Relaxed point defects in RbLiNd2Mo4O16 (C2/c)

Each is one defect in a periodic cell, named by the atoms that it adds and removes. Nearby atoms may have rearranged, and its site needn't be the most stable one. Unless it was free, the lattice is the bulk crystal's, which may come from another functional.

F in place of one O atom (FLi6Mo24Nd12O95Rb6, charge +1), loosely relaxed in r2SCAN:
144
Lattice="-7.9808 -6.5048 0.0625 -7.9808 6.5048 0.0625 0.9509 0 -19.6108" pbc="T T T"
Nd -4.403 1.904 -18.902
Nd -7.048 -4.599 -18.846
O -3.094 -0.265 -18.812
Nd -9.683 1.923 -18.842
O -6.257 -2.17 -18.738
O -11.59 -2.147 -18.676
O -8.403 -0.252 -18.746
O -13.704 -0.226 -18.732
O -8.928 4.357 -18.706
O -3.556 -3.137 -18.264
O -8.843 -3.102 -18.188
O -6.182 3.403 -18.201
Mo -1.695 -0.799 -17.775
Mo -12.33 -0.793 -17.677
Mo -7.009 -0.82 -17.731
O -5.93 0.558 -17.565
O -0.624 0.588 -17.603
O -11.243 0.579 -17.506
O -5.756 -4.482 -16.9
O -8.397 2.049 -16.878
O -3.092 2.035 -16.945
Mo -4.451 -3.285 -16.655
Mo -9.778 -3.274 -16.607
Mo -7.105 3.251 -16.614
O -5.207 -1.777 -16.265
O -2.426 -1.207 -16.266
O -10.546 -1.768 -16.213
O -13.071 -1.181 -16.166
O -7.728 -1.211 -16.21
O -7.879 4.758 -16.239
O -8.679 -3.713 -15.34
O -11.317 2.79 -15.338
O -6.004 2.816 -15.345
Rb -7.284 -6.042 -14.606
Li -7.277 -2.401 -14.615
Rb -9.93 0.456 -14.596
Rb -4.628 0.46 -14.644
Li -9.929 4.114 -14.605
Li -4.606 4.122 -14.638
O -5.842 -3.712 -13.976
O -8.507 2.798 -13.955
O -3.19 2.791 -13.983
O -3.977 -1.785 -13.096
O -6.778 -1.206 -13.077
O -1.459 -1.199 -13.124
O -6.635 4.724 -13.067
O -9.294 -1.788 -13.044
O -12.095 -1.199 -13.034
Mo -4.756 -3.279 -12.688
Mo -7.414 3.226 -12.671
Mo -10.076 -3.283 -12.641
O -8.778 -4.479 -12.376
O -11.439 2.03 -12.361
O -6.12 2.028 -12.403
O -3.273 0.567 -11.777
O -13.91 0.568 -11.69
O -8.592 0.56 -11.732
Mo -7.511 -0.816 -11.557
Mo -2.19 -0.809 -11.603
Mo -12.829 -0.809 -11.515
O -11 -3.115 -11.061
O -5.688 -3.111 -11.112
O -8.346 3.389 -11.095
O -8.264 -2.164 -10.565
O -2.945 -2.161 -10.619
O -0.799 -0.258 -10.574
O -5.603 4.342 -10.595
O -11.438 -0.259 -10.486
O -6.12 -0.259 -10.53
Nd -7.477 -4.605 -10.402
Nd -10.137 1.897 -10.385
Nd -4.819 1.901 -10.427
Nd -10.206 -1.912 -9.06
Nd -4.89 -1.908 -9.115
Nd -7.549 4.588 -9.098
O -3.581 0.244 -8.997
O -9.411 -4.358 -8.864
O -14.226 0.24 -8.918
O -8.906 0.239 -8.947
O -6.76 2.145 -8.903
O -12.076 2.151 -8.864
O -6.665 -3.416 -8.373
O -9.345 3.097 -8.368
O -4.016 3.096 -8.41
Mo -2.199 0.792 -7.964
Mo -12.843 0.803 -7.893
Mo -7.517 0.795 -7.924
O -1.102 -0.574 -7.787
O -11.749 -0.562 -7.702
O -6.429 -0.579 -7.74
O -8.894 -2.043 -7.063
O -3.576 -2.016 -7.125
O -6.237 4.472 -7.111
Mo -7.601 -3.241 -6.806
Mo -10.269 3.284 -6.797
Mo -4.941 3.276 -6.838
O -8.414 -4.708 -6.36
O -13.588 1.194 -6.372
O -8.251 1.192 -6.404
O -2.938 1.169 -6.439
O -11.087 1.815 -6.358
O -5.726 1.788 -6.421
O -11.813 -2.796 -5.501
O -6.548 -2.816 -5.479
O -9.169 3.703 -5.515
Li -4.951 -4.107 -4.988
Rb -7.691 5.977 -4.967
Rb -5.08 -0.458 -4.91
Rb -10.444 -0.417 -4.863
Li -7.725 2.38 -4.872
Li -10.485 -4.157 -4.841
O -3.678 -2.775 -4.152
O -6.304 3.697 -4.149
O -9.041 -2.658 -4.014
F -7.177 -4.79 -3.533
O -12.644 1.191 -3.256
O -7.263 1.2 -3.287
O -1.821 1.339 -3.267
O -4.395 1.776 -3.291
O -9.806 1.78 -3.227
Mo -7.948 -3.232 -2.85
Mo -5.198 3.268 -2.883
Mo -10.548 3.291 -2.825
O -6.659 -2.087 -2.628
O -9.242 4.476 -2.55
O -11.907 -2.017 -2.53
O -3.702 -0.552 -2.002
O -14.378 -0.572 -1.91
O -9.059 -0.555 -1.913
Mo -7.972 0.818 -1.755
Mo -2.633 0.834 -1.798
Mo -13.265 0.768 -1.705
O -8.797 -3.348 -1.289
O -11.501 3.093 -1.259
O -6.131 3.094 -1.313
O -6.202 -4.357 -0.99
O -6.567 0.239 -0.757
O -1.247 0.281 -0.773
O -8.715 2.169 -0.765
O -3.385 2.158 -0.8
O -11.873 0.275 -0.662
Nd -5.255 -1.889 -0.603
Nd -7.92 4.598 -0.592
Nd -10.616 -1.869 -0.539

F in place of one O atom (FLi6Mo24Nd12O95Rb6, charge -1), loosely relaxed in r2SCAN:
144
Lattice="-7.9808 -6.5048 0.0625 -7.9808 6.5048 0.0625 0.9509 0 -19.6108" pbc="T T T"
Nd -7.117 -4.63 -18.911
Nd -4.391 1.908 -18.912
O -3.116 -0.255 -18.841
Nd -9.692 1.912 -18.847
O -6.262 -2.156 -18.714
O -8.401 -0.251 -18.721
O -13.71 -0.232 -18.745
O -8.935 4.338 -18.67
O -11.602 -2.161 -18.63
O -3.586 -3.151 -18.298
O -6.204 3.426 -18.192
O -8.845 -3.08 -18.09
Mo -1.73 -0.785 -17.808
Mo -12.352 -0.79 -17.67
Mo -7.006 -0.818 -17.704
O -0.632 0.571 -17.552
O -11.241 0.564 -17.473
O -5.926 0.564 -17.544
O -5.766 -4.49 -16.927
O -8.394 2.029 -16.869
O -3.082 2.004 -16.918
Mo -4.469 -3.291 -16.692
Mo -7.108 3.239 -16.606
Mo -9.791 -3.288 -16.541
O -5.25 -1.799 -16.256
O -2.48 -1.229 -16.307
O -13.125 -1.159 -16.16
O -7.749 -1.185 -16.174
O -7.914 4.705 -16.152
O -10.608 -1.809 -16.128
O -11.327 2.783 -15.372
O -5.984 2.8 -15.351
O -8.687 -3.715 -15.261
Rb -7.243 -6.044 -14.657
Li -7.242 -2.394 -14.664
Rb -4.602 0.446 -14.693
Li -9.867 4.121 -14.703
Li -4.552 4.129 -14.715
Rb -9.905 0.464 -14.64
O -5.834 -3.716 -13.97
O -3.193 2.775 -13.979
O -8.491 2.787 -13.936
O -3.976 -1.769 -13.1
O -12.095 -1.193 -13.061
O -6.779 -1.201 -13.095
O -1.453 -1.195 -13.146
O -6.634 4.739 -13.053
O -9.31 -1.773 -13.047
Mo -10.065 -3.283 -12.653
Mo -4.741 -3.271 -12.696
Mo -7.396 3.23 -12.661
O -8.765 -4.473 -12.372
O -11.418 2.044 -12.366
O -6.096 2.04 -12.386
O -3.253 0.571 -11.765
O -13.897 0.579 -11.691
O -8.574 0.578 -11.734
Mo -7.493 -0.802 -11.567
Mo -2.168 -0.808 -11.615
Mo -12.818 -0.805 -11.535
O -10.993 -3.111 -11.077
O -5.672 -3.1 -11.122
O -8.331 3.404 -11.09
O -2.931 -2.151 -10.623
O -8.254 -2.146 -10.579
O -0.772 -0.261 -10.589
O -5.582 4.356 -10.589
O -6.092 -0.252 -10.548
O -11.419 -0.249 -10.515
Nd -7.459 -4.6 -10.402
Nd -10.121 1.911 -10.383
Nd -4.792 1.904 -10.409
Nd -10.206 -1.89 -9.08
Nd -4.87 -1.898 -9.108
Nd -7.521 4.609 -9.083
O -3.563 0.268 -8.961
O -9.397 -4.344 -8.882
O -14.218 0.268 -8.891
O -8.903 0.275 -8.944
O -12.063 2.165 -8.883
O -6.738 2.163 -8.914
O -6.665 -3.386 -8.433
O -9.311 3.123 -8.377
O -3.993 3.115 -8.406
Mo -12.815 0.826 -7.874
Mo -7.5 0.818 -7.924
Mo -2.165 0.819 -7.936
O -6.423 -0.565 -7.773
O -1.084 -0.564 -7.789
O -11.75 -0.569 -7.717
O -8.918 -2.015 -7.119
O -3.568 -2.036 -7.133
O -6.235 4.461 -7.094
Mo -7.608 -3.201 -6.864
Mo -10.248 3.28 -6.804
Mo -4.924 3.277 -6.829
O -5.668 1.759 -6.451
O -8.341 -4.713 -6.419
O -8.205 1.208 -6.39
O -2.879 1.192 -6.401
O -10.998 1.762 -6.44
O -13.527 1.223 -6.347
O -6.501 -2.709 -5.635
O -11.812 -2.786 -5.49
O -9.164 3.713 -5.514
Rb -10.429 -0.429 -4.809
Rb -5.132 -0.448 -4.797
Li -7.81 2.354 -4.764
Rb -7.719 6.015 -4.839
Li -10.469 -4.155 -4.692
Li -5.269 -4.09 -4.747
O -3.707 -2.811 -4.167
O -9.066 -2.737 -4.135
O -6.266 3.642 -4.143
F -6.928 -4.61 -3.76
O -7.228 1.139 -3.296
O -9.742 1.816 -3.276
O -4.241 1.801 -3.269
O -12.54 1.136 -3.198
O -1.584 1.406 -3.153
Mo -5.162 3.257 -2.859
Mo -8.089 -3.336 -2.839
Mo -10.559 3.287 -2.845
O -6.683 -2.21 -2.585
O -9.259 4.485 -2.589
O -11.937 -1.974 -2.507
O -3.698 -0.59 -2.039
O -14.417 -0.584 -1.93
O -9.118 -0.521 -1.907
Mo -7.978 0.809 -1.757
Mo -2.677 0.843 -1.819
Mo -13.259 0.722 -1.685
O -11.478 3.076 -1.268
O -6.145 3.091 -1.329
O -8.843 -3.298 -1.173
O -6.201 -4.42 -0.975
O -8.726 2.169 -0.76
O -3.419 2.197 -0.753
Nd -5.338 -1.923 -0.711
O -1.303 0.244 -0.687
O -6.579 0.252 -0.729
O -11.9 0.234 -0.588
Nd -7.976 4.628 -0.599
Nd -10.606 -1.897 -0.496

F in place of one O atom (FLi6Mo24Nd12O95Rb6, atomic moments summing to 0.9 μB), loosely relaxed in r2SCAN:
144
Lattice="-7.9808 -6.5048 0.0625 -7.9808 6.5048 0.0625 0.9509 0 -19.6108" pbc="T T T"
Nd -7.045 -4.615 -18.943
Nd -9.681 1.859 -18.859
Nd -4.359 1.88 -18.921
O -8.356 -0.303 -18.826
O -3.058 -0.283 -18.794
O -11.561 -2.198 -18.662
O -6.213 -2.181 -18.737
O -13.686 -0.29 -18.723
O -8.9 4.305 -18.71
O -8.818 -3.135 -18.157
O -3.482 -3.145 -18.217
O -6.171 3.352 -18.213
Mo -6.982 -0.843 -17.755
Mo -1.666 -0.844 -17.774
Mo -12.311 -0.841 -17.68
O -5.913 0.545 -17.588
O -0.586 0.534 -17.613
O -11.224 0.535 -17.522
O -5.734 -4.487 -16.938
O -8.387 1.99 -16.889
O -3.071 2.009 -16.932
Mo -4.439 -3.296 -16.657
Mo -9.761 -3.295 -16.592
Mo -7.094 3.196 -16.631
O -5.209 -1.787 -16.27
O -10.537 -1.792 -16.198
O -13.057 -1.218 -16.163
O -7.732 -1.215 -16.24
O -2.396 -1.223 -16.25
O -7.863 4.701 -16.245
O -5.997 2.773 -15.353
O -8.672 -3.724 -15.308
O -11.342 2.776 -15.301
Rb -7.249 -6.056 -14.667
Li -7.26 -2.396 -14.653
Rb -4.585 0.446 -14.68
Li -4.595 4.103 -14.667
Rb -9.918 0.454 -14.623
Li -9.936 4.098 -14.616
O -5.868 -3.711 -13.961
O -3.202 2.792 -13.988
O -8.519 2.798 -13.946
O -4.01 -1.767 -13.087
O -12.132 -1.186 -13.05
O -6.81 -1.189 -13.087
O -1.487 -1.194 -13.126
O -6.67 4.742 -13.059
O -9.331 -1.769 -13.043
Mo -4.776 -3.268 -12.682
Mo -7.433 3.237 -12.661
Mo -10.093 -3.273 -12.644
O -8.791 -4.461 -12.367
O -6.128 2.051 -12.394
O -11.453 2.049 -12.346
O -3.286 0.585 -11.773
O -13.929 0.588 -11.684
O -8.605 0.587 -11.733
Mo -7.526 -0.793 -11.561
Mo -2.203 -0.791 -11.601
Mo -12.848 -0.791 -11.524
O -11.03 -3.097 -11.073
O -5.707 -3.087 -11.109
O -8.363 3.409 -11.086
O -8.289 -2.135 -10.573
O -2.963 -2.135 -10.614
O -0.809 -0.238 -10.58
O -5.621 4.372 -10.59
O -11.452 -0.237 -10.504
O -6.132 -0.24 -10.538
Nd -7.491 -4.576 -10.39
Nd -10.152 1.924 -10.372
Nd -4.832 1.919 -10.416
Nd -10.241 -1.882 -9.072
Nd -4.903 -1.884 -9.097
Nd -7.564 4.626 -9.083
O -3.602 0.279 -8.979
O -9.439 -4.325 -8.89
O -14.259 0.287 -8.883
O -8.928 0.282 -8.948
O -12.105 2.183 -8.875
O -6.771 2.173 -8.895
O -6.694 -3.367 -8.388
O -9.351 3.147 -8.374
O -4.042 3.125 -8.413
Mo -2.208 0.836 -7.956
Mo -12.861 0.85 -7.873
Mo -7.536 0.823 -7.917
O -6.453 -0.553 -7.751
O -1.126 -0.54 -7.786
O -11.781 -0.531 -7.712
O -8.939 -1.993 -7.114
O -3.587 -1.993 -7.12
O -6.276 4.482 -7.103
Mo -7.635 -3.176 -6.818
Mo -10.259 3.325 -6.788
Mo -4.982 3.284 -6.841
O -8.383 -4.689 -6.42
O -8.263 1.218 -6.397
O -2.932 1.235 -6.434
O -11.032 1.824 -6.414
O -5.749 1.786 -6.411
O -13.556 1.254 -6.338
O -11.879 -2.771 -5.501
O -6.542 -2.712 -5.55
O -9.144 3.751 -5.519
Rb -4.986 -0.463 -4.861
Rb -10.525 -0.433 -4.909
Li -7.702 2.434 -4.877
Li -5.169 -4.037 -4.814
Rb -7.741 6.152 -4.757
Li -10.519 -4.111 -4.742
O -3.615 -2.853 -4.173
O -9.128 -2.72 -4.196
O -6.35 3.771 -4.127
O -1.929 1.126 -3.353
O -4.424 1.84 -3.363
F -7.239 -4.478 -3.283
O -7.198 1.224 -3.274
O -12.682 1.222 -3.238
O -9.768 1.643 -3.228
Mo -5.212 3.311 -2.895
Mo -8.049 -2.752 -2.837
Mo -10.499 3.182 -2.849
O -6.428 -1.98 -2.586
O -9.189 4.359 -2.58
O -11.911 -1.986 -2.546
O -8.861 -0.839 -2.081
O -3.686 -0.575 -1.967
O -14.409 -0.542 -1.872
Mo -7.932 0.718 -1.805
Mo -2.591 0.79 -1.799
Mo -13.251 0.768 -1.671
O -11.419 3.045 -1.271
O -6.109 3.106 -1.302
O -8.839 -3.439 -1.246
O -6.012 -4.394 -0.779
O -6.543 0.235 -0.774
O -1.212 0.201 -0.781
O -8.711 2.033 -0.813
O -3.401 2.129 -0.829
O -11.811 0.216 -0.712
Nd -10.574 -1.976 -0.565
Nd -5.201 -1.944 -0.634
Nd -7.909 4.563 -0.594
